Monoclinic ZrTiCl4Br4 from first principles

ZrTiCl4Br4 was modelled from HfCl2Br2 (P2/c; itself a constructed crystal) by replacing Hf by Zr, then making a 1 + 1 superlattice of Zr and Ti (001) planes (on the ordered crystal's own axes).

Structure relaxed by HSE06+D3 in the program VASP. Relaxed separately: r2SCAN+D3(BJ) (VASP) and the machine-learned potential PET-MAD-S 1.6+D3(BJ).

Computing times, on virtual CPUs of a shared Intel Xeon server
Method | k-points | One run
HSE06+D3 (VASP) | 3×3×2 | 5.3 min on 16 CPUs
r2SCAN+D3(BJ) (VASP) | 5×5×4 | 5.5 min on 2 CPUs
SCAN0 (VASP) | 3×3×2 | 5.4 min on 12 CPUs
PET-MAD-S 1.6+D3(BJ) | n/a | under 1 s on 1 CPU
One run is the wall time to compute the 10-atom cell from scratch, at fixed geometry with those k-points, plus any analysis of its bands, orbitals and charges, which differs between methods. Semilocal runs correct the energies, forces and stresses of HSE06+D3 (VASP) for a coarse k-mesh, and a single run's time leaves them out.

The formation energy's elemental references include the Br2 molecule. HSE06+D3 (VASP): In tests on layered crystals, this functional mostly had a layer's own lattice within 1%, but put the layers 2 to 3% too far apart. The HSE06+D3 k-mesh is coarse, which can put its gap about 0.05 eV off.

The crystal is monoclinic, P2 (No. 3), with a = 6.130 Å, b = 8.020 Å, c = 6.413 Å, β = 104.0°. Its sites are Cl 2e (0.240, 0.899, 0.212), 2e (0.723, 0.091, 0.216); Br 2e (0.710, 0.662, 0.243), 2e (0.213, 0.349, 0.266); Ti 1c (1/2, 0.850, 0); Zr 1a (0, 0.149, 0).

Band gap (eV): HSE06+D3 gives 3.21, r2SCAN+D3(BJ) gives 2.22
Formation energy (eV/atom): r2SCAN+D3(BJ) gives −1.846, PET-MAD-S 1.6+D3(BJ) gives −1.861
Volume per atom (Å³): HSE06+D3 gives 30.59, r2SCAN+D3(BJ) gives 28.72, PET-MAD-S 1.6+D3(BJ) gives 28.75
Bulk modulus (GPa): PET-MAD-S 1.6+D3(BJ) gives 14

In HSE06+D3 the gap is indirect; the valence edge is mainly Br p; the conduction edge is mainly Ti d. SCAN0 typically makes a semiconductor's gap 0.7 eV too wide. The hybrid SCAN0 in the program VASP disagrees on the band gap, giving 4.14 eV. GLLB-SC in the program GPAW has no result, as it didn't converge within the allowed steps. M11-L in the program VASP has no result, as it failed a test of convergence.

At 0 K, PET-MAD-S 1.6+D3(BJ) finds no imaginary vibration in a supercell of 80 atoms.